Relaxed crystal structures

Zn2AuAlS4 (I-42m), relaxed in HSE06:
{"group": "I-42m", "cell": {"a": 5.516, "c": 10.741}, "sites": [["Au", "2a", 0, 0, 0], ["Zn", "4d", 0, 0.5, 0.25], ["Al", "2b", 0, 0, 0.5], ["S", "8i", 0.2307, 0.2307, 0.3727]]}
